Relaxed structures: P63mc GaN(0001)B on F-43m BP(111)A

4 cells of GaN(0001)B on 4 of BP(111)A, with [2-1-10] along [10-1]; the film is strained by +0.6% and +0.6% in the plane and −0.2% along its normal. The learned potential PET-MAD placed the film on the substrate, for up to three pairs of terminations. DFT then relaxed up to 6 Å on each side of the interface, with the rest of the substrate held and the rest of the film rigid, and the same atoms of each slab alone.

The interface (36 B, 36 Ga, 36 N and 36 P atoms), relaxed in r2SCAN+rVV10:
144
Lattice="6.4021 0 0 3.201 5.5444 0 0 0 60.48" pbc="T T F"
B 1.61 0.911 7.678
P 4.811 2.786 8.28
P 0.058 0.032 8.479
P 3.149 0.051 8.498
P 1.617 2.717 8.474
B 4.801 1.017 9.045
B 6.343 3.663 9.042
B 3.273 3.666 9.057
B 1.589 0.945 9.433
P 4.814 0.921 11.074
P 3.205 3.694 11.073
P 6.403 3.687 11.065
P 1.611 0.925 11.263
B 8.004 4.621 11.729
B 3.219 1.847 11.768
B 6.388 1.848 11.774
B 4.801 4.602 11.768
P 3.201 1.848 13.722
P 6.402 1.848 13.722
P 4.802 4.62 13.722
P 8.003 4.62 13.722
B 0 0 14.376
B 3.201 0 14.376
B 1.601 2.772 14.376
B 4.802 2.772 14.376
P 0 0 16.336
P 3.201 0 16.336
P 1.601 2.772 16.336
P 4.802 2.772 16.336
B 1.601 0.924 16.989
B 4.802 0.924 16.989
B 3.201 3.696 16.989
B 6.402 3.696 16.989
P 1.601 0.924 18.95
P 4.802 0.924 18.95
P 3.201 3.696 18.95
P 6.402 3.696 18.95
B 3.201 1.848 19.603
B 6.402 1.848 19.603
B 4.802 4.62 19.603
B 8.003 4.62 19.603
P 3.201 1.848 21.563
P 6.402 1.848 21.563
P 4.802 4.62 21.563
P 8.003 4.62 21.563
B 0 0 22.217
B 3.201 0 22.217
B 1.601 2.772 22.217
B 4.802 2.772 22.217
P 0 0 24.177
P 3.201 0 24.177
P 1.601 2.772 24.177
P 4.802 2.772 24.177
B 1.601 0.924 24.83
B 4.802 0.924 24.83
B 3.201 3.696 24.83
B 6.402 3.696 24.83
P 1.603 0.925 26.808
P 4.799 0.925 26.808
P 3.201 3.693 26.808
P 6.402 3.696 26.75
B 6.402 1.871 27.437
B 4.821 4.609 27.438
B 7.982 4.609 27.437
B 3.201 1.848 27.475
P 3.2 1.848 29.449
P 6.401 2.001 29.389
P 4.933 4.544 29.39
P 7.868 4.543 29.389
Ga 6.4 -0.001 30.194
B 4.803 2.774 30.178
B 7.999 2.773 30.178
B 6.401 5.542 30.178
N 3.199 0.001 31.766
N 1.6 2.772 31.766
N 4.799 2.772 31.766
N 6.4 0 32.089
Ga 6.4 3.696 32.436
Ga 1.623 0.938 32.497
Ga 4.775 0.938 32.497
Ga 3.199 3.667 32.497
N 1.616 0.934 34.435
N 4.781 0.934 34.435
N 3.199 3.676 34.435
N 6.4 3.696 34.389
Ga 6.399 0 35.042
Ga 4.801 2.773 35.07
Ga 7.998 2.773 35.07
Ga 6.4 5.542 35.07
N 3.198 0 37.006
N 6.399 0 37.006
N 4.799 2.772 37.006
N 8 2.772 37.006
Ga 1.598 0.923 37.636
Ga 4.799 0.923 37.636
Ga 3.199 3.696 37.636
Ga 6.399 3.696 37.636
N 1.598 0.923 39.591
N 4.799 0.923 39.591
N 3.199 3.695 39.591
N 6.4 3.695 39.591
Ga 4.799 2.772 40.222
Ga 8 2.772 40.222
Ga 6.4 5.544 40.222
Ga 9.601 5.544 40.222
N 3.198 0 42.177
N 6.399 0 42.177
N 4.799 2.772 42.177
N 8 2.772 42.177
Ga 1.598 0.923 42.808
Ga 4.799 0.923 42.808
Ga 3.199 3.696 42.808
Ga 6.399 3.696 42.808
N 1.598 0.923 44.762
N 4.799 0.923 44.762
N 3.199 3.695 44.762
N 6.4 3.695 44.762
Ga 4.799 2.772 45.393
Ga 8 2.772 45.393
Ga 6.4 5.544 45.393
Ga 9.601 5.544 45.393
N 3.198 0 47.349
N 6.399 0 47.349
N 4.799 2.772 47.349
N 8 2.772 47.349
Ga 1.598 0.923 47.979
Ga 4.799 0.923 47.979
Ga 3.199 3.696 47.979
Ga 6.399 3.696 47.979
N 1.595 0.927 49.935
N 4.8 0.928 49.935
N 3.198 3.699 49.91
N 6.398 3.695 49.935
Ga 3.198 0.001 50.472
Ga 1.631 2.793 50.595
Ga 4.766 2.793 50.593
Ga 3.198 5.509 50.593
N 3.197 0.002 52.547
N 6.397 0.005 52.526
N 4.801 2.773 52.527
N 7.995 2.771 52.527
Ga 1.548 0.952 52.813
Ga 4.846 0.953 52.814
Ga 6.4 3.642 52.812

The strained slab of P63mc GaN(0001)B alone (36 Ga and 36 N atoms), relaxed in r2SCAN+rVV10:
72
Lattice="6.4021 0 0 3.201 5.5444 0 0 0 35.84" pbc="T T F"
Ga 6.396 1.848 6.928
N 6.396 0.123 7.881
N 4.902 2.71 7.881
N 7.889 2.71 7.882
N 6.396 5.544 7.981
Ga 3.195 3.696 8.24
Ga 1.696 0.865 8.635
Ga 4.693 0.864 8.635
Ga 6.395 3.813 8.635
N 3.194 3.695 10.34
N 1.592 0.924 10.561
N 4.797 0.924 10.561
N 6.395 3.693 10.561
Ga 1.612 2.782 11.115
Ga 4.776 2.782 11.115
Ga 3.194 5.521 11.115
Ga 6.395 5.543 11.161
N 4.794 2.771 13.08
N 7.995 2.771 13.08
N 6.395 5.543 13.08
N 9.596 5.543 13.08
Ga 1.593 0.922 13.71
Ga 4.794 0.922 13.71
Ga 3.194 3.695 13.71
Ga 6.395 3.695 13.71
N 1.594 0.922 15.665
N 4.795 0.922 15.665
N 3.194 3.694 15.665
N 6.395 3.694 15.665
Ga 4.794 2.77 16.296
Ga 7.995 2.77 16.296
Ga 6.395 5.543 16.296
Ga 9.596 5.543 16.296
N 4.794 2.771 18.251
N 7.995 2.771 18.251
N 6.395 5.543 18.251
N 9.596 5.543 18.251
Ga 1.593 0.922 18.881
Ga 4.794 0.922 18.881
Ga 3.194 3.695 18.881
Ga 6.395 3.695 18.881
N 1.594 0.922 20.836
N 4.795 0.922 20.836
N 3.194 3.694 20.836
N 6.395 3.694 20.836
Ga 4.794 2.77 21.467
Ga 7.995 2.77 21.467
Ga 6.395 5.543 21.467
Ga 9.596 5.543 21.467
N 4.794 2.771 23.423
N 7.995 2.771 23.423
N 6.395 5.543 23.423
N 9.596 5.543 23.423
Ga 1.593 0.922 24.053
Ga 4.794 0.922 24.053
Ga 3.194 3.695 24.053
Ga 6.395 3.695 24.053
N 1.59 0.926 26.009
N 4.795 0.927 26.009
N 3.193 3.698 25.984
N 6.394 3.694 26.009
Ga 3.193 0 26.546
Ga 1.626 2.792 26.669
Ga 4.762 2.792 26.667
Ga 3.193 5.508 26.667
N 3.192 0.001 28.621
N 6.393 0.004 28.6
N 4.797 2.772 28.601
N 7.991 2.77 28.601
Ga 1.543 0.951 28.887
Ga 4.842 0.952 28.888
Ga 6.395 3.641 28.886

The interface (36 B, 36 Ga, 36 N and 36 P atoms), relaxed in r2SCAN+rVV10:
144
Lattice="6.4021 0 0 3.201 5.5444 0 0 0 60.48" pbc="T T F"
P 0.039 0.028 7.148
P 3.163 0.027 7.144
P 1.603 2.727 7.138
B 4.802 0.482 8.008
B 1.602 0.927 7.968
B 2.812 3.923 8.003
B 6.796 3.922 8.005
P 1.602 0.925 9.89
P 4.803 0.929 9.886
P 3.204 3.696 9.883
P 6.403 3.696 9.884
B 3.196 1.846 10.531
B 6.41 1.846 10.53
B 4.803 4.628 10.529
B 8.003 4.621 10.564
P 3.201 1.848 12.501
P 6.402 1.848 12.501
P 4.802 4.62 12.501
P 8.003 4.62 12.501
B 0 0 13.155
B 3.201 0 13.155
B 1.601 2.772 13.155
B 4.802 2.772 13.155
P 0 0 15.115
P 3.201 0 15.115
P 1.601 2.772 15.115
P 4.802 2.772 15.115
B 1.601 0.924 15.768
B 4.802 0.924 15.768
B 3.201 3.696 15.768
B 6.402 3.696 15.768
P 1.601 0.924 17.729
P 4.802 0.924 17.729
P 3.201 3.696 17.729
P 6.402 3.696 17.729
B 3.201 1.848 18.382
B 6.402 1.848 18.382
B 4.802 4.62 18.382
B 8.003 4.62 18.382
P 3.201 1.848 20.342
P 6.402 1.848 20.342
P 4.802 4.62 20.342
P 8.003 4.62 20.342
B 0 0 20.996
B 3.201 0 20.996
B 1.601 2.772 20.996
B 4.802 2.772 20.996
P 0 0 22.956
P 3.201 0 22.956
P 1.601 2.772 22.956
P 4.802 2.772 22.956
B 1.601 0.924 23.609
B 4.802 0.924 23.609
B 3.201 3.696 23.609
B 6.402 3.696 23.609
P 6.401 3.696 25.538
P 1.602 0.925 25.582
P 4.798 0.925 25.582
P 3.2 3.692 25.582
B 6.401 1.874 26.214
B 4.823 4.606 26.214
B 7.979 4.607 26.214
B 3.2 1.847 26.257
P 3.199 1.847 28.241
P 6.4 1.88 28.17
P 4.828 4.603 28.17
P 7.973 4.603 28.17
B 9.602 5.544 28.618
B 3.199 0.008 28.965
B 1.607 2.767 28.964
B 4.792 2.767 28.965
P 9.601 5.543 30.492
N 4.804 2.774 30.561
N 7.996 2.774 30.561
N 6.4 5.538 30.561
Ga 6.4 3.695 31.225
Ga 1.728 0.998 31.315
Ga 4.67 0.998 31.315
Ga 3.199 3.546 31.315
N 6.4 3.695 33.2
N 1.623 0.937 33.258
N 4.774 0.937 33.258
N 3.199 3.666 33.258
Ga 9.601 5.543 33.845
Ga 4.808 2.776 33.888
Ga 7.991 2.776 33.888
Ga 6.399 5.533 33.888
N 4.799 2.771 35.824
N 8 2.771 35.824
N 6.4 5.543 35.824
N 9.601 5.543 35.824
Ga 1.598 0.923 36.455
Ga 4.799 0.923 36.455
Ga 3.199 3.695 36.455
Ga 6.399 3.695 36.455
N 1.598 0.922 38.411
N 4.799 0.922 38.411
N 3.198 3.695 38.411
N 6.399 3.695 38.411
Ga 4.799 2.771 39.041
Ga 8 2.771 39.041
Ga 6.399 5.543 39.041
Ga 9.601 5.543 39.041
N 4.799 2.771 40.996
N 8 2.771 40.996
N 6.4 5.543 40.996
N 9.601 5.543 40.996
Ga 1.598 0.923 41.627
Ga 4.799 0.923 41.627
Ga 3.199 3.695 41.627
Ga 6.399 3.695 41.627
N 1.598 0.922 43.582
N 4.799 0.922 43.582
N 3.198 3.695 43.582
N 6.399 3.695 43.582
Ga 4.799 2.771 44.212
Ga 8 2.771 44.212
Ga 6.399 5.543 44.212
Ga 9.601 5.543 44.212
N 4.799 2.771 46.167
N 8 2.771 46.167
N 6.4 5.543 46.167
N 9.601 5.543 46.167
Ga 1.598 0.923 46.798
Ga 4.799 0.923 46.798
Ga 3.199 3.695 46.798
Ga 6.399 3.695 46.798
N 1.599 0.875 48.743
N 3.239 3.717 48.742
N 6.359 3.718 48.743
N 4.798 0.922 48.871
Ga 1.599 2.77 49.157
Ga 4.799 2.801 49.439
Ga 3.226 5.527 49.439
Ga 6.372 5.527 49.439
N 1.599 2.768 50.968
N 4.798 2.808 51.544
N 3.232 5.521 51.544
N 6.364 5.52 51.547
Ga 4.798 0.92 51.734
Ga 1.597 1.146 52.063
Ga 3.003 3.58 52.06
Ga 6.595 3.578 52.067
N 7.995 2.764 53.369

The strained slab of P63mc GaN(0001)B alone (36 Ga and 36 N atoms), relaxed in r2SCAN+rVV10:
72
Lattice="6.4021 0 0 3.201 5.5444 0 0 0 35.84" pbc="T T F"
N 4.823 2.787 6.631
N 7.967 2.786 6.631
N 6.394 5.509 6.631
Ga 6.395 3.694 7.132
Ga 1.8 1.041 7.177
Ga 4.587 1.041 7.177
Ga 3.193 3.455 7.176
N 1.577 0.911 9.128
N 4.809 0.912 9.128
N 3.193 3.711 9.127
N 6.394 3.693 9.166
Ga 4.815 2.781 9.735
Ga 7.974 2.781 9.735
Ga 6.394 5.516 9.735
Ga 9.595 5.541 9.745
N 4.794 2.769 11.7
N 7.995 2.769 11.7
N 6.394 5.541 11.7
N 9.595 5.541 11.7
Ga 1.593 0.92 12.331
Ga 4.794 0.92 12.331
Ga 3.193 3.693 12.331
Ga 6.394 3.693 12.331
N 1.593 0.92 14.286
N 4.794 0.92 14.286
N 3.193 3.692 14.286
N 6.394 3.692 14.286
Ga 4.794 2.768 14.917
Ga 7.995 2.768 14.917
Ga 6.394 5.541 14.917
Ga 9.595 5.541 14.917
N 4.794 2.769 16.872
N 7.995 2.769 16.872
N 6.394 5.541 16.872
N 9.595 5.541 16.872
Ga 1.593 0.92 17.503
Ga 4.794 0.92 17.503
Ga 3.193 3.693 17.503
Ga 6.394 3.693 17.503
N 1.593 0.92 19.458
N 4.794 0.92 19.458
N 3.193 3.692 19.458
N 6.394 3.692 19.458
Ga 4.794 2.768 20.088
Ga 7.995 2.768 20.088
Ga 6.394 5.541 20.088
Ga 9.595 5.541 20.088
N 4.794 2.769 22.043
N 7.995 2.769 22.043
N 6.394 5.541 22.043
N 9.595 5.541 22.043
Ga 1.593 0.92 22.674
Ga 4.794 0.92 22.674
Ga 3.193 3.693 22.674
Ga 6.394 3.693 22.674
N 1.593 0.873 24.619
N 3.234 3.715 24.618
N 6.354 3.715 24.619
N 4.793 0.919 24.747
Ga 7.996 2.768 25.033
Ga 4.794 2.799 25.314
Ga 3.22 5.525 25.314
Ga 6.367 5.525 25.315
N 7.995 2.766 26.844
N 4.793 2.806 27.42
N 3.226 5.519 27.42
N 6.359 5.518 27.422
Ga 4.793 0.918 27.609
Ga 1.591 1.143 27.939
Ga 2.998 3.578 27.936
Ga 6.59 3.576 27.943
N 7.99 2.762 29.244

The interface (36 B, 36 Ga, 36 N and 36 P atoms), relaxed in r2SCAN+rVV10:
144
Lattice="6.4021 0 0 3.201 5.5444 0 0 0 60.48" pbc="T T F"
B 1.61 0.911 6.887
P 4.811 2.786 7.489
P 0.058 0.032 7.687
P 3.149 0.051 7.707
P 1.617 2.717 7.682
B 4.801 1.017 8.253
B 3.273 3.666 8.265
B 6.343 3.663 8.25
B 1.589 0.945 8.641
P 4.814 0.921 10.282
P 3.205 3.694 10.281
P 6.403 3.687 10.274
P 1.611 0.925 10.471
B 8.004 4.621 10.937
B 3.219 1.847 10.976
B 6.388 1.848 10.982
B 4.801 4.602 10.976
P 3.201 1.848 12.931
P 6.402 1.848 12.931
P 4.802 4.62 12.931
P 8.003 4.62 12.931
B 0 0 13.584
B 3.201 0 13.584
B 1.601 2.772 13.584
B 4.802 2.772 13.584
P 0 0 15.544
P 3.201 0 15.544
P 1.601 2.772 15.544
P 4.802 2.772 15.544
B 1.601 0.924 16.198
B 4.802 0.924 16.198
B 3.201 3.696 16.198
B 6.402 3.696 16.198
P 1.601 0.924 18.158
P 4.802 0.924 18.158
P 3.201 3.696 18.158
P 6.402 3.696 18.158
B 3.201 1.848 18.811
B 6.402 1.848 18.811
B 4.802 4.62 18.811
B 8.003 4.62 18.811
P 3.201 1.848 20.771
P 6.402 1.848 20.771
P 4.802 4.62 20.771
P 8.003 4.62 20.771
B 0 0 21.425
B 3.201 0 21.425
B 1.601 2.772 21.425
B 4.802 2.772 21.425
P 0 0 23.385
P 3.201 0 23.385
P 1.601 2.772 23.385
P 4.802 2.772 23.385
B 1.601 0.924 24.039
B 4.802 0.924 24.039
B 3.201 3.696 24.039
B 6.402 3.696 24.039
P 1.6 0.924 26.001
P 4.801 0.924 26.001
P 3.2 3.696 26.001
P 6.402 3.696 25.996
B 3.2 1.848 26.656
B 6.401 1.848 26.665
B 4.801 4.62 26.664
B 8.002 4.62 26.667
P 3.2 1.848 28.609
P 6.401 1.865 28.607
P 4.816 4.611 28.606
P 7.992 4.615 28.61
B 3.198 0.014 29.343
B 1.611 2.764 29.343
B 4.787 2.764 29.343
N 3.197 0.006 30.899
N 1.603 2.766 30.899
N 4.793 2.768 30.898
Ga 1.512 0.873 31.513
Ga 4.887 0.871 31.51
Ga 6.399 3.695 31.528
Ga 3.198 3.798 31.51
N 1.595 0.921 33.477
N 4.799 0.922 33.477
N 3.197 3.696 33.477
N 6.398 3.695 33.471
Ga 3.198 0 34.096
Ga 4.796 2.77 34.095
Ga 8.001 2.77 34.096
Ga 9.599 5.543 34.108
N 4.798 2.771 36.051
N 7.999 2.771 36.051
N 6.398 5.543 36.051
N 9.599 5.543 36.051
Ga 1.597 0.922 36.682
Ga 4.798 0.922 36.682
Ga 3.197 3.694 36.682
Ga 6.398 3.694 36.682
N 1.596 0.922 38.637
N 4.797 0.922 38.637
N 3.197 3.694 38.637
N 6.398 3.694 38.637
Ga 4.798 2.77 39.268
Ga 7.999 2.77 39.268
Ga 6.398 5.542 39.268
Ga 9.599 5.542 39.268
N 4.798 2.771 41.222
N 7.999 2.771 41.222
N 6.398 5.543 41.222
N 9.599 5.543 41.222
Ga 1.597 0.922 41.853
Ga 4.798 0.922 41.853
Ga 3.197 3.694 41.853
Ga 6.398 3.694 41.853
N 1.596 0.922 43.809
N 4.797 0.922 43.809
N 3.197 3.694 43.809
N 6.398 3.694 43.809
Ga 4.798 2.77 44.439
Ga 7.999 2.77 44.439
Ga 6.398 5.542 44.439
Ga 9.599 5.542 44.439
N 4.798 2.771 46.394
N 7.999 2.771 46.394
N 6.398 5.543 46.394
N 9.599 5.543 46.394
Ga 1.597 0.922 47.025
Ga 4.798 0.922 47.025
Ga 3.197 3.694 47.025
Ga 6.398 3.694 47.025
N 1.597 0.875 48.97
N 3.237 3.716 48.969
N 6.358 3.717 48.97
N 4.797 0.921 49.098
Ga 7.999 2.769 49.384
Ga 4.798 2.801 49.665
Ga 3.224 5.527 49.665
Ga 6.371 5.526 49.666
N 1.597 2.767 51.195
N 4.797 2.808 51.771
N 3.23 5.52 51.771
N 6.362 5.519 51.773
Ga 4.797 0.919 51.96
Ga 1.595 1.145 52.29
Ga 3.002 3.579 52.287
Ga 6.594 3.578 52.294
N 7.994 2.763 53.595
